Relaxed structures: I4/mmm Sr2TiO4(001) on P4/nmm LaOF(001)

5 cells of Sr2TiO4(001) on 5 of LaOF(001), with [1-20] along [120]; the film is strained by +4.6% and +4.6% in the plane and −2.6% along its normal. The learned potential PET-MAD placed the film on the substrate, for up to three pairs of terminations. DFT then relaxed up to 6 Å on each side of the interface, with the rest of the substrate held and the rest of the film rigid, and the same atoms of each slab alone.

The interface (40 F, 40 La, 100 O, 30 Sr and 15 Ti atoms), relaxed in r2SCAN+rVV10:
225
Lattice="4.0587 8.1174 0 -8.1174 4.0587 0 0 0 53.76" pbc="T T F"
F -8.092 4.056 6.577
F -4.033 4.056 6.577
F 0.025 4.056 6.577
F -4.033 8.115 6.577
F 0.025 8.115 6.577
La -0.001 2.022 7.933
La -4.06 6.081 7.933
La -0.001 6.081 7.933
La -4.06 10.14 7.933
La -0.001 10.14 7.933
O -2.03 2.029 9.088
O -6.089 6.087 9.088
O -2.03 6.087 9.088
O 2.029 6.087 9.088
O -2.03 10.146 9.088
O -0.001 0.001 9.328
O -4.059 4.059 9.328
O -0.001 4.06 9.328
O -4.059 8.118 9.328
O -0.001 8.118 9.328
La -6.094 4.058 10.467
La -2.035 4.058 10.467
La 2.024 4.058 10.467
La -2.035 8.117 10.467
La 2.024 8.117 10.467
F 0 0 12.128
F -2.029 2.029 12.128
F -4.059 4.059 12.128
F 0 4.059 12.128
F -6.088 6.088 12.128
F -2.029 6.088 12.128
F 2.029 6.088 12.128
F -4.059 8.117 12.128
F 0 8.117 12.128
F -2.029 10.147 12.128
La -4.059 2.029 13.772
La 0 2.029 13.772
La -4.059 6.088 13.772
La 0 6.088 13.772
La -4.059 10.147 13.772
O 0 0 15.026
O -2.029 2.029 15.026
O -4.059 4.059 15.026
O 0 4.059 15.026
O -6.088 6.088 15.026
O -2.029 6.088 15.026
O 2.029 6.088 15.026
O -4.059 8.117 15.026
O 0 8.117 15.026
O -2.029 10.147 15.026
La -6.088 4.059 16.281
La -2.029 4.059 16.281
La 2.029 4.059 16.281
La -2.029 8.117 16.281
La 2.029 8.117 16.281
F 0 0 17.925
F -2.029 2.029 17.925
F -4.059 4.059 17.925
F 0 4.059 17.925
F -6.088 6.088 17.925
F -2.029 6.088 17.925
F 2.029 6.088 17.925
F -4.059 8.117 17.925
F 0 8.117 17.925
F -2.029 10.147 17.925
La -4.059 2.029 19.569
La 0 2.029 19.569
La -4.059 6.088 19.569
La 0 6.088 19.569
La -4.059 10.147 19.569
O 0 0 20.824
O -2.029 2.029 20.824
O -4.059 4.059 20.824
O 0 4.059 20.824
O -6.088 6.088 20.824
O -2.029 6.088 20.824
O 2.029 6.088 20.824
O -4.059 8.117 20.824
O 0 8.117 20.824
O -2.029 10.147 20.824
La -6.088 4.059 22.078
La -2.029 4.059 22.078
La 2.029 4.059 22.078
La -2.029 8.117 22.078
La 2.029 8.117 22.078
F 0 0 23.722
F -2.029 2.029 23.722
F -4.059 4.059 23.722
F 0 4.059 23.722
F -6.088 6.088 23.722
F -2.029 6.088 23.722
F 2.029 6.088 23.722
F -4.059 8.117 23.722
F 0 8.117 23.722
F -2.029 10.147 23.722
La -4.058 6.088 25.346
La -0.053 2.025 25.37
La 0.056 6.084 25.386
La -0.003 10.102 25.382
La -4.059 10.209 25.383
O 0.017 0.069 26.605
O -2.093 2.046 26.602
O -4.068 4.052 26.622
O -6.109 6.106 26.576
O -2.021 6.077 26.628
O 2.095 6.067 26.597
O -4.038 8.134 26.599
O -0.025 8.058 26.591
O -0.002 4.049 26.718
O -2.029 10.156 26.722
La -6.081 4.132 27.843
La -2.06 4.051 27.828
La -6.021 8.095 27.832
La -2.031 8.08 27.817
La 2.015 8.12 28.118
F -4.32 6.151 28.771
F 1.079 5.904 29.035
F -1.25 2.187 29.131
F -0.183 9.018 29.064
F -3.908 11.352 29.098
O -1.507 5.513 31.024
O -3.725 8.764 31.035
O -4.651 3.337 31.068
O -6.877 6.405 31.069
O 1.937 8.072 31.055
Sr -4.166 6.18 31.222
Sr 1.511 5.479 31.327
Sr -0.854 8.763 31.334
Sr -1.71 2.924 31.364
Sr -7.438 3.812 31.352
O -0.059 4.075 32.929
Ti -1.348 5.831 32.934
O 0.23 6.928 32.914
Ti -3.742 9.059 32.936
O -0.561 1.251 32.998
Ti 1.167 2.61 32.965
Ti -4.575 3.443 33.003
O 3.179 6.498 32.965
O -2.505 7.308 32.985
O -5.41 7.763 33.009
Ti 1.936 8.273 32.973
O 0.74 9.767 32.975
O -2.189 10.181 32.952
O -3.003 4.487 33.065
O -5.761 4.91 33.082
Sr 1.486 5.4 34.741
Sr -4.151 6.25 34.744
Sr -0.934 8.65 34.745
Sr -1.681 2.984 34.751
Sr -7.398 3.753 34.752
O 1.069 2.441 34.924
O -4.641 3.143 34.932
O -1.291 5.62 34.897
O 1.885 8.028 34.9
O -3.718 8.874 34.906
O -1.713 2.812 37.155
O 1.534 5.247 37.155
O -4.149 6.059 37.155
O -0.902 8.494 37.155
O -3.337 11.741 37.155
Sr 1.095 2.54 37.34
Sr -4.587 3.352 37.34
Sr -1.34 5.787 37.34
Sr 1.907 8.223 37.34
Sr -3.775 9.034 37.34
O -0.484 1.227 39.094
Ti -1.748 2.976 39.094
Ti -7.43 3.788 39.094
O -0.133 4.096 39.093
O -2.92 4.474 39.094
O -5.815 4.907 39.093
Ti 1.499 5.411 39.094
Ti -4.183 6.223 39.094
O 3.114 6.531 39.093
O 0.328 6.909 39.094
O -2.568 7.343 39.093
O -5.355 7.72 39.094
Ti -0.936 8.658 39.094
O 0.679 9.778 39.093
O -2.108 10.156 39.094
Sr 1.087 2.538 40.848
Sr -4.595 3.35 40.848
Sr -1.348 5.785 40.848
Sr 1.899 8.22 40.848
Sr -3.783 9.032 40.848
O -1.711 2.812 41.032
O 1.536 5.248 41.032
O -4.146 6.059 41.032
O -0.899 8.495 41.032
O -3.334 11.742 41.032
O 1.126 2.36 43.278
O -4.556 3.171 43.278
O -1.309 5.607 43.278
O 1.938 8.042 43.278
O -3.744 8.854 43.278
Sr -1.754 2.983 43.452
Sr -7.437 3.794 43.452
Sr 1.492 5.418 43.452
Sr -4.19 6.23 43.452
Sr -0.943 8.665 43.452
O -0.56 1.256 45.221
Ti 1.099 2.604 45.231
Ti -4.583 3.416 45.231
O -0.077 4.06 45.219
O -2.995 4.502 45.221
O -5.759 4.872 45.219
Ti -1.336 5.851 45.231
O 3.17 6.495 45.219
O 0.252 6.938 45.221
O -2.512 7.307 45.219
O -5.431 7.749 45.221
Ti 1.911 8.286 45.231
Ti -3.771 9.098 45.231
O 0.735 9.742 45.219
O -2.184 10.185 45.221
Sr -1.779 3.061 46.924
Sr -7.461 3.873 46.924
Sr 1.468 5.496 46.924
Sr -4.214 6.308 46.924
Sr -0.967 8.743 46.924
O 1.144 2.317 47.111
O -4.538 3.129 47.111
O -1.291 5.564 47.111
O 1.956 8 47.111
O -3.726 8.811 47.111

The strained slab of I4/mmm Sr2TiO4(001) alone (60 O, 30 Sr and 15 Ti atoms), relaxed in r2SCAN+rVV10:
105
Lattice="4.0587 8.1174 0 -8.1174 4.0587 0 0 0 30.24" pbc="T T F"
O 1.151 2.32 7.113
O -4.551 3.156 7.121
O -1.41 5.584 7.11
O 1.925 8.017 7.107
O -3.806 8.832 7.115
Sr -1.774 3.055 7.31
Sr -7.404 3.863 7.312
Sr 1.573 5.473 7.309
Sr -4.159 6.284 7.311
Sr -0.903 8.731 7.313
O -0.557 1.257 8.994
Ti 1.119 2.609 8.985
Ti -4.564 3.418 9.011
O -0.075 4.081 8.97
O -2.998 4.498 9.04
O -5.755 4.885 9.023
Ti -1.314 5.854 8.981
O 3.177 6.515 9.012
O 0.251 6.934 8.974
O -2.509 7.332 9.006
O -5.432 7.751 9.021
Ti 1.938 8.288 8.989
Ti -3.745 9.098 8.997
O 0.741 9.755 9.006
O -2.182 10.183 8.986
Sr -1.707 2.979 10.775
Sr -7.409 3.789 10.778
Sr 1.506 5.418 10.774
Sr -4.161 6.238 10.775
Sr -0.912 8.656 10.777
O 1.077 2.38 10.944
O -1.309 5.62 10.942
O 1.908 8.047 10.941
O -3.758 8.868 10.948
O -4.599 3.157 10.952
O -1.712 2.813 13.184
O 1.535 5.248 13.184
O -4.147 6.06 13.184
O -0.9 8.495 13.184
O -3.336 11.742 13.184
Sr 1.096 2.542 13.369
Sr -4.586 3.353 13.369
Sr -1.339 5.789 13.369
Sr 1.908 8.224 13.369
Sr -3.774 9.036 13.369
O -0.483 1.228 15.124
Ti -1.746 2.977 15.123
Ti -7.428 3.789 15.123
O -0.131 4.097 15.122
O -2.918 4.475 15.124
O -5.814 4.909 15.122
Ti 1.501 5.413 15.123
Ti -4.181 6.224 15.123
O 3.115 6.532 15.122
O 0.329 6.91 15.124
O -2.567 7.344 15.122
O -5.353 7.722 15.124
Ti -0.934 8.659 15.123
O 0.68 9.779 15.122
O -2.106 10.157 15.124
Sr 1.089 2.54 16.877
Sr -4.594 3.351 16.877
Sr -1.347 5.787 16.877
Sr 1.9 8.222 16.877
Sr -3.782 9.034 16.877
O -1.709 2.814 17.061
O 1.538 5.249 17.061
O -4.144 6.061 17.061
O -0.898 8.496 17.061
O -3.333 11.743 17.061
O 1.127 2.361 19.307
O -4.555 3.173 19.307
O -1.308 5.608 19.307
O 1.939 8.043 19.307
O -3.743 8.855 19.307
Sr -1.753 2.984 19.481
Sr -7.435 3.796 19.481
Sr 1.494 5.419 19.481
Sr -4.188 6.231 19.481
Sr -0.941 8.666 19.481
O -0.076 4.061 21.248
O -5.758 4.873 21.248
O 3.171 6.496 21.248
O -2.511 7.308 21.248
O 0.736 9.743 21.248
O -0.559 1.257 21.25
Ti 1.101 2.605 21.26
Ti -4.582 3.417 21.26
O -2.994 4.504 21.25
Ti -1.335 5.852 21.26
O 0.253 6.939 21.25
O -5.429 7.751 21.25
Ti 1.912 8.288 21.26
Ti -3.77 9.099 21.26
O -2.182 10.186 21.25
Sr -1.777 3.063 22.953
Sr -7.46 3.874 22.953
Sr 1.469 5.498 22.953
Sr -4.213 6.309 22.953
Sr -0.966 8.745 22.953
O 1.146 2.319 23.14
O -4.536 3.131 23.14
O -1.289 5.566 23.14
O 1.958 8.001 23.14
O -3.725 8.813 23.14
